Relaxed structures: P63/mmc Os(0001) on Pm-3n W(111)

7 cells of Os(0001) on 1 of W(111), with [1-540] along [10-1]; the film is strained by −1.3% and −1.3% in the plane and +0.7% along its normal. The learned potential PET-MAD placed the film on the substrate, for up to three pairs of terminations. DFT then relaxed up to 6 Å on each side of the interface, with the rest of the substrate held and the rest of the film rigid, and the same atoms of each slab alone.

The interface (Os42W32), relaxed in r2SCAN+rVV10:
74
Lattice="7.1235 0 0 -3.5617 6.1691 0 0 0 38.4" pbc="T T F"
W 0.003 4.116 7.568
W 1.695 0.169 8.149
W 2.876 4.621 8.148
W 6.131 1.372 8.153
W 3.566 2.055 8.73
W 0.84 2.572 9.433
W -1.748 4.155 9.437
W 0.917 5.606 9.431
W 0.004 0.001 10.257
W 2.7 0.521 10.933
W 5.322 2.075 10.936
W 2.663 3.571 10.935
W 0.002 4.113 11.661
W 5.346 0 12.37
W 0.89 1.537 12.37
W 4.45 4.628 12.37
W 3.562 2.057 13.097
W -0.88 2.556 13.836
W 1.79 4.127 13.836
W -0.908 5.656 13.839
W 0 0 14.598
W 4.451 0.553 15.274
W 1.818 2.04 15.279
W 4.424 3.578 15.278
W 0.003 4.114 15.916
W 1.748 0.037 16.796
W 6.22 1.495 16.796
W 2.725 4.639 16.798
W 3.564 2.057 17.626
W 1.001 2.727 17.982
W -1.695 3.942 17.984
W 0.705 5.673 17.981
Os -3.561 6.168 19.068
Os 4.624 0.933 20.086
Os 2.06 1.702 20.085
Os -0.497 2.587 20.089
Os 4.006 3.537 20.085
Os 1.573 4.447 20.093
Os -1.068 5.309 20.092
Os 3.565 2.056 22.23
Os 1.014 2.92 22.189
Os -1.538 3.834 22.191
Os 0.532 5.588 22.192
Os 1.498 0.281 22.278
Os 6.137 1.156 22.279
Os 3.058 4.735 22.28
Os 0.003 0 24.407
Os 4.58 0.882 24.392
Os 2.041 1.764 24.393
Os -0.511 2.652 24.384
Os 4.073 3.521 24.39
Os 1.523 4.397 24.386
Os -1.006 5.289 24.384
Os 1.53 0.297 26.581
Os 6.11 1.178 26.581
Os 3.566 2.059 26.581
Os 1.022 2.941 26.581
Os -1.522 3.822 26.581
Os 3.057 4.703 26.581
Os 0.513 5.585 26.581
Os 0.006 0.004 28.774
Os 4.585 0.885 28.774
Os 2.041 1.766 28.774
Os -0.503 2.647 28.774
Os 4.076 3.529 28.774
Os 1.532 4.41 28.774
Os -1.012 5.291 28.774
Os 1.534 0.298 30.876
Os 6.113 1.18 30.876
Os 3.569 2.061 30.876
Os 1.025 2.942 30.876
Os -1.519 3.824 30.876
Os 3.06 4.705 30.876
Os 0.516 5.586 30.876

The strained slab of P63/mmc Os(0001) alone (Os42), relaxed in r2SCAN+rVV10:
42
Lattice="7.1235 0 0 -3.5617 6.1691 0 0 0 24" pbc="T T F"
Os 0 0.003 6.625
Os 4.579 0.884 6.625
Os 2.035 1.765 6.625
Os -0.509 2.647 6.625
Os 4.07 3.528 6.625
Os 1.526 4.409 6.625
Os -1.018 5.291 6.625
Os 1.527 0.299 8.717
Os 6.106 1.181 8.717
Os 3.562 2.062 8.717
Os 1.018 2.943 8.717
Os -1.526 3.825 8.717
Os 3.053 4.706 8.717
Os 0.509 5.587 8.717
Os -0.001 0.004 10.878
Os 4.578 0.885 10.878
Os 2.034 1.767 10.878
Os -0.51 2.648 10.878
Os 4.069 3.529 10.878
Os 1.525 4.411 10.878
Os -1.019 5.292 10.878
Os 1.526 0.302 13.084
Os 6.105 1.184 13.084
Os 3.561 2.065 13.084
Os 1.017 2.946 13.084
Os -1.527 3.828 13.084
Os 3.052 4.709 13.084
Os 0.508 5.59 13.084
Os 0.001 0.009 15.277
Os 4.58 0.891 15.277
Os 2.036 1.772 15.277
Os -0.508 2.653 15.277
Os 4.072 3.534 15.277
Os 1.527 4.416 15.277
Os -1.017 5.297 15.277
Os 1.529 0.304 17.379
Os 6.108 1.185 17.379
Os 3.564 2.067 17.379
Os 1.02 2.948 17.379
Os -1.524 3.829 17.379
Os 3.055 4.711 17.379
Os 0.511 5.592 17.379

The interface (Os42W32), relaxed in r2SCAN+rVV10:
74
Lattice="7.1235 0 0 -3.5617 6.1691 0 0 0 38.4" pbc="T T F"
W 1.674 0.272 7.702
W 6.058 1.296 7.701
W 2.984 4.595 7.697
W 3.565 2.057 8.196
W 0.815 2.573 8.926
W -1.729 4.174 8.928
W 0.931 5.581 8.923
W 0.005 0 9.753
W 2.724 0.523 10.417
W 5.309 2.091 10.417
W 2.656 3.55 10.418
W 0.002 4.113 11.118
W 0.887 1.541 11.838
W -2.668 4.627 11.838
W 1.782 6.165 11.839
W 3.562 2.056 12.587
W -0.877 2.567 13.301
W 1.776 4.123 13.301
W -0.896 5.641 13.304
W 3.562 6.167 14.042
W 4.426 0.528 14.767
W 1.806 2.067 14.765
W 4.451 3.566 14.767
W 0 4.11 15.471
W -0.91 1.579 16.171
W 2.647 4.588 16.17
W -1.738 6.163 16.173
W 3.56 2.049 17.224
W 0.958 2.678 17.686
W -1.724 3.988 17.685
W 0.759 5.655 17.687
W 3.562 6.164 18.035
Os 3.021 0.601 19.849
Os 5.081 2.298 19.84
Os 2.581 3.236 19.842
Os -0.002 4.102 19.84
Os 0.52 1.471 20.043
Os -2.541 4.966 20.042
Os 2.019 5.87 20.042
Os 3.561 2.049 21.986
Os 1.543 0.286 22.132
Os 6.093 1.179 22.133
Os 1.034 2.952 22.101
Os -1.517 3.784 22.102
Os 3.045 4.674 22.134
Os 0.481 5.575 22.101
Os 0 4.105 24.246
Os 3.059 0.591 24.254
Os 0.511 1.469 24.254
Os 5.077 2.341 24.254
Os 2.551 3.212 24.253
Os -2.537 4.981 24.255
Os 2.028 5.864 24.254
Os 1.525 0.282 26.45
Os 6.105 1.163 26.45
Os 3.56 2.045 26.45
Os 1.016 2.926 26.45
Os -1.528 3.807 26.45
Os 3.052 4.689 26.45
Os 0.508 5.57 26.45
Os 3.053 0.575 28.642
Os 0.509 1.456 28.642
Os 5.088 2.337 28.642
Os 2.544 3.219 28.642
Os 0 4.1 28.642
Os -2.544 4.981 28.642
Os 2.035 5.863 28.642
Os 1.528 0.28 30.745
Os 6.108 1.162 30.745
Os 3.564 2.043 30.745
Os 1.019 2.924 30.745
Os -1.525 3.806 30.745
Os 3.055 4.687 30.745
Os 0.511 5.568 30.745
